Relaxed surfaces of VTaO4 (I41md)

Miller indices refer to the conventional cell with roughly a = 6.6 Å, c = 6.1 Å. A slab's termination, or an adsorbate's site, needn't be the most stable one. Unless it was free, the lattice is the bulk crystal's, which may come from another functional.

A (100) slab (32 O, 8 Ta and 8 V atoms, net moment 16 μB), relaxed in r2SCAN:
48
Lattice="6.0575 0 0 0 6.613 0 0 0 27.4914" pbc="T T F"
O 3.012 3.306 7.396
O 6.048 3.306 7.448
Ta 4.509 3.306 8.463
O 1.544 1.252 8.611
O 4.471 1.26 8.643
V 1.529 3.306 8.574
O 1.544 5.361 8.611
O 4.471 5.353 8.643
V 0.008 0 8.967
Ta 2.959 0 9.015
O 2.977 3.306 9.982
O 6.02 3.306 10.002
O 0.005 0 10.822
O 2.945 0 10.855
V 2.994 3.306 11.87
Ta 5.958 3.306 11.901
O 4.544 1.974 12.039
O 4.544 4.639 12.039
O 1.428 1.98 12.063
O 1.428 4.633 12.063
V 4.513 0 12.165
Ta 1.382 0 12.321
O 2.955 0 13.453
O 6.028 0 13.539
O 2.999 3.306 13.953
O 5.984 3.306 14.038
Ta 4.411 3.306 15.17
V 1.485 3.306 15.326
O 4.457 1.327 15.428
O 4.457 5.286 15.428
O 1.516 1.333 15.453
O 1.516 5.28 15.453
Ta 2.929 0 15.59
V 6.023 0 15.621
O 5.974 3.306 16.637
O 3.034 3.306 16.669
O 2.992 0 17.489
O 6.005 0 17.509
V 3.037 3.306 18.525
Ta 5.987 3.306 18.477
O 1.443 2.047 18.849
O 1.443 4.566 18.849
V 4.557 0 18.918
O 4.573 2.055 18.881
O 4.573 4.558 18.881
Ta 1.48 0 19.029
O 3.019 0 20.043
O 6.04 0 20.096

A (112) slab (40 O, 10 Ta and 10 V atoms, net moment 20 μB), relaxed in r2SCAN with the first 20 atoms held:
60
Lattice="5.5713 0 0 0 9.3521 0 0 0 26.654" pbc="T T F"
O 0.935 0.926 11.527
O 3.721 1.412 11.527
O 0.99 5.621 11.578
O 3.776 6.069 11.578
O 2.166 3.265 12.534
O 4.951 8.426 12.534
O 4.975 3.731 12.605
O 2.19 7.959 12.605
V 1.001 0 13.332
V 3.787 2.338 13.332
Ta 0.96 4.676 13.27
Ta 3.746 7.014 13.27
O 2.637 0.945 14.12
O 5.422 1.393 14.12
O 2.582 5.603 14.069
O 5.367 6.088 14.069
O 3.836 3.283 15.147
O 1.027 3.75 15.076
O 3.812 7.941 15.076
O 1.051 8.407 15.147
O 4.557 3.368 7.47
O 1.8 3.651 7.534
O 4.585 8.039 7.534
O 1.772 8.322 7.47
V 0.418 2.513 8.233
V 3.204 9.177 8.233
Ta 3.251 4.475 8.344
Ta 0.465 7.215 8.344
O 4.906 5.644 8.86
O 2.12 6.046 8.86
O 4.941 0.959 9.038
O 2.156 1.379 9.038
O 3.35 3.719 10.046
O 0.564 7.971 10.046
O 0.571 3.304 10.057
O 3.357 8.386 10.057
Ta 4.824 0.074 10.724
Ta 2.038 2.264 10.724
V 4.976 4.728 10.784
V 2.191 6.962 10.784
Ta 5.411 2.368 15.838
Ta 2.625 9.322 15.838
V 2.651 4.597 15.858
V 5.437 7.093 15.858
O 4.262 0.904 16.579
O 1.476 1.434 16.579
O 4.248 5.652 16.593
O 1.463 6.038 16.593
O 5.422 3.29 17.617
O 2.636 8.4 17.617
O 2.711 3.731 17.748
O 5.497 7.959 17.748
Ta 4.285 4.827 18.235
Ta 1.499 6.864 18.235
V 4.452 0.244 18.415
V 1.666 2.094 18.415
O 0.331 1.032 19.071
O 3.117 1.306 19.071
O 0.239 5.634 19.112
O 3.025 6.057 19.112

A (213) slab (56 O, 14 Ta and 14 V atoms, net moment 28 μB), relaxed in r2SCAN with the first 31 atoms held:
84
Lattice="5.5713 0 0 -1.6465 14.2567 0 0 0 26.9189" pbc="T T F"
V 2.14 5.546 11.405
O 0.543 11.206 11.692
O 3.305 11.678 11.705
Ta -0.686 7.857 11.761
O 0.99 4.034 11.932
O 3.776 4.476 12.012
Ta 2.099 10.158 12.178
O 2.166 1.545 12.453
O 4.975 1.992 12.606
O 0.935 8.627 12.712
V -0.646 12.447 12.656
O 3.721 9.104 12.799
V 3.787 0.491 13.073
Ta 0.96 2.803 13.428
O 2.19 6.152 13.359
O -0.62 6.624 13.373
O 0.99 13.237 13.599
O 3.776 13.678 13.679
Ta 3.746 5.104 13.845
O 2.166 10.748 14.12
V 1.001 7.393 14.324
O -0.596 11.194 14.273
O 2.582 3.572 14.38
O -0.204 4.049 14.466
V 3.787 9.694 14.741
O 3.836 1.097 15.027
O 1.027 1.569 15.041
Ta 0.96 12.005 15.096
O 2.637 8.182 15.267
O -0.149 8.624 15.347
Ta 5.393 0.049 15.513
O 4.632 2.533 7.632
O 1.761 2.871 7.655
V 0.35 1.508 8.29
O 4.554 7.11 8.394
O 1.758 7.385 8.371
Ta 3.186 3.471 8.609
O 3.422 14.199 8.626
O 1.996 0.507 8.716
Ta 0.432 6.147 8.984
O -1.048 11.561 9.195
O 4.906 4.525 9.308
V 3.164 8.123 9.319
O 1.723 11.907 9.283
O 2.129 4.943 9.426
V 0.425 10.66 9.799
Ta 3.249 12.763 9.875
O 0.514 2.034 10.063
O 3.304 2.452 10.148
O -0.657 9.022 10.262
O 2.114 9.454 10.369
Ta 2.137 0.717 10.531
O 0.541 6.594 10.811
V 4.976 3.275 10.988
O 3.337 7.007 10.95
O -0.742 13.625 11.062
O 2.091 14.098 11.118
O 3.785 5.747 15.835
V 2.65 2.274 15.941
O 1.042 6.19 15.957
O 2.608 12.77 16.041
O -0.18 13.273 16.118
V -0.136 4.725 16.369
O 1.023 10.793 16.747
Ta 2.543 7.054 16.836
O 3.835 10.318 16.781
O 4.264 3.16 16.871
O 1.475 3.55 16.917
Ta -0.128 9.282 17.056
O 5.458 0.644 17.477
O 2.726 1.086 17.735
V 2.806 11.844 17.743
O 1.309 8.212 17.821
O 4.151 7.877 17.852
V -0.001 13.625 18.05
Ta 4.325 2.021 18.309
O 0.04 5.162 18.481
O 2.597 5.709 18.466
O -1.313 12.399 18.567
O 1.489 12.715 18.574
Ta 1.561 3.941 18.71
V 4.322 6.358 19.036
O 0.311 2.626 19.359
O 3.137 3.155 19.457

A (323) slab (64 O, 16 Ta and 16 V atoms, net moment 32 μB), relaxed in r2SCAN with the first 38 atoms held:
96
Lattice="8.9679 0 0 -0.3924 10.8788 0 0 0 26.1131" pbc="T T F"
O 3.847 4.952 10.974
Ta 1.483 10.714 11.03
O 8.331 5.531 11.234
O 8.436 10.608 11.267
Ta 2.898 3.309 11.369
O 5.885 6.866 11.523
O 6.334 1.019 11.593
V 3.871 6.76 11.759
O 1.85 1.644 11.875
O 1.839 6.661 11.978
V 4.894 10.233 12.098
O 8.293 2.905 12.266
O 8.331 7.967 12.331
Ta 6.359 2.851 12.388
O 4.345 2.744 12.624
O 3.847 8.546 12.592
Ta 7.382 6.324 12.727
O 1.401 9.881 12.881
O 1.85 4.034 12.951
V 8.355 9.775 13.117
O 6.334 4.659 13.233
O 6.323 9.676 13.336
V 0.802 2.369 13.456
O 3.809 5.92 13.624
O 4.239 0.103 13.689
Ta 1.875 5.865 13.745
O 8.723 0.682 13.95
O -0.139 5.759 13.982
Ta 2.898 9.339 14.085
O 6.277 2.017 14.238
O 6.334 7.049 14.309
V 4.263 1.911 14.474
O 1.85 7.674 14.59
O 2.231 1.812 14.694
V 5.286 5.384 14.814
O 8.723 3.118 15.047
O 8.293 8.935 14.982
Ta 6.359 8.88 15.103
O 1.185 2.856 7.438
O 0.927 8.449 7.419
O 6.314 8.311 7.829
V 8.139 8.774 8.003
O 3.311 4.543 8.228
O 3.276 9.817 8.237
V 0.505 1.418 8.309
O 8.005 10.602 8.408
Ta 1.398 4.511 8.466
O 8.454 4.59 8.652
Ta 2.345 8.286 8.691
O 5.804 0.8 8.851
O 5.787 5.78 8.939
V 3.994 0.645 9.105
O 1.495 6.422 9.06
O 1.908 0.65 9.278
V 4.778 4.294 9.375
Ta 5.908 7.537 9.505
O 8.252 1.95 9.647
O 7.932 7.778 9.627
O 3.927 7.596 9.753
O 3.806 2.472 9.904
Ta 7.211 0.245 9.977
O 1.352 3.77 10.199
O 1.406 8.871 10.205
V 8.248 3.777 10.341
O 5.919 9.482 10.486
O 6.228 3.612 10.617
V 0.392 7.139 10.713
O 3.417 10.722 10.917
O 4.304 3.695 15.29
O 4.336 8.787 15.338
Ta 7.799 1.466 15.456
O 1.854 5.023 15.633
O 1.868 10.1 15.703
V -0.151 4.898 15.848
O 6.344 10.683 15.94
O 6.728 4.87 16.076
V 0.948 8.338 16.218
O 4.141 1.055 16.327
Ta 2.117 1.124 16.382
O 4.203 6.122 16.529
O 0.269 0.895 16.676
O -0.125 6.728 16.689
Ta 3.414 4.363 16.772
O 6.23 8.01 16.94
O 6.727 2.047 17.197
V 4.081 8.126 17.184
V 5.511 0.381 17.321
O 2.336 2.79 17.3
O 2.309 8.048 17.376
O 8.615 4.074 17.62
Ta 6.747 3.983 17.713
O 4.767 3.898 18.036
Ta 7.513 7.094 18.003
O 4.523 9.76 18.048
O 6.785 5.56 18.888
O 8.252 8.291 19.023

A (101) slab (48 O, 12 Ta and 12 V atoms, net moment 24 μB), relaxed in r2SCAN with the first 26 atoms held:
72
Lattice="5.5713 0 0 -2.2782 10.6448 0 0 0 28.3003" pbc="T T F"
V 3.939 2.904 11.917
V 0.014 8.227 11.917
O 1.127 0.831 12.775
O 2.774 6.154 12.775
V 1.153 4.958 13.033
V 2.8 10.281 13.033
O 3.889 1.208 13.06
O 2.303 3.358 13.06
O -0.036 6.53 13.06
O -1.622 8.681 13.06
O -0.483 3.752 13.274
O 1.164 9.075 13.274
Ta 2.333 1.72 14.095
Ta 3.979 7.042 14.095
O 1.103 4.922 15.079
O 2.75 10.244 15.079
O 2.266 0.043 15.24
O 0.711 2.152 15.24
Ta -0.453 3.774 15.212
O 3.913 5.366 15.24
O 2.358 7.475 15.24
Ta 1.194 9.097 15.212
O 3.497 2.579 15.471
O -0.428 7.901 15.471
V 0.646 0.476 16.384
V 2.292 5.798 16.384
V -2.199 10.591 7.822
O 4.426 3.126 8.365
O 0.227 8.611 8.372
O 3.146 8.837 8.447
O 3.935 0.419 8.468
O 1.632 3.463 8.593
O -0.154 5.843 8.554
O 1.324 0.855 8.838
V 2.931 2.133 8.769
V -1.121 7.318 8.786
O 2.843 6.296 8.88
Ta 0.076 4.116 9.392
Ta 1.474 9.307 9.547
O 2.787 1.988 10.647
O -1.187 7.35 10.634
O 4.009 4.539 10.737
Ta 2.766 6.028 10.71
Ta 1.06 0.871 10.8
O 0.013 2.491 10.755
O 1.614 7.788 10.758
O 0.089 9.92 10.802
O 2.858 10.319 10.943
O 1.165 4.977 10.968
O -0.444 3.797 17.268
O 1.192 9.087 17.283
O 4.647 0.968 17.537
V 3.467 2.654 17.514
V -0.364 7.865 17.49
O -1.618 9.446 17.538
O 1.857 1.378 17.644
O 2.284 4.206 17.59
O 0.718 6.29 17.566
O 3.493 6.734 17.626
Ta 2.512 10.067 18.65
Ta 0.629 4.597 18.751
O 3.465 2.431 19.442
Ta 3.367 6.583 19.449
Ta 1.889 1.438 19.483
O -0.627 7.837 19.568
O -0.912 5.226 19.735
O 0.83 2.997 19.784
O 2.371 8.311 19.85
O 0.407 0.168 19.934
O 0.839 10.47 19.862
O 1.845 5.622 19.974
V 0.638 8.712 20.525

A (211) slab (32 O, 8 Ta and 8 V atoms, net moment 16 μB), relaxed in r2SCAN with the first 18 atoms held:
48
Lattice="5.5713 0 0 -0.6317 8.9457 0 0 0 25.3813" pbc="T T F"
O 4.42 7.294 10.874
O 2.358 2.596 11.012
V 2.292 0.573 11.166
O 1.611 7.477 11.309
O 5.143 2.85 11.425
Ta 1.194 4.015 11.797
O 2.75 5.076 12.255
O 0.657 0.395 12.383
Ta 0.054 7.404 12.462
O -0.012 5.38 12.616
O 3.442 0.63 12.765
V 5.078 1.795 13.159
O 1.127 2.96 13.531
O 4.004 7.208 13.669
V 3.939 5.184 13.823
O 3.889 3.143 13.966
O 1.219 7.461 14.083
Ta 2.84 8.627 14.455
O 5.472 0.442 7.511
O -0.114 6.738 8.206
V 1.027 1.624 8.26
O 2.661 2.389 8.25
O -0.123 3.054 8.543
V -0.097 5.029 8.785
O 2.836 7.24 8.829
Ta 4.427 8.14 8.975
O 1.093 0.496 9.682
O 3.848 4.689 9.69
Ta 3.866 2.663 9.76
O 3.961 0.751 9.974
O 1.179 4.984 10.113
V 2.799 6.174 10.488
O 4.984 0.741 14.972
O 2.305 4.967 14.952
Ta 2.423 3.028 15.222
O 2.269 1.028 15.36
O 5.057 5.304 15.469
V 1.247 6.316 15.763
O 2.828 7.529 16.208
V 0.59 0.845 16.514
O 0.77 2.863 16.544
O 0.132 7.757 16.56
O 3.588 3.265 16.721
Ta 5.197 4.378 17.07
O 1.212 5.364 17.417
Ta 4.162 7.451 17.529
O 4.914 0.175 18.224
O 4.299 5.7 18.281
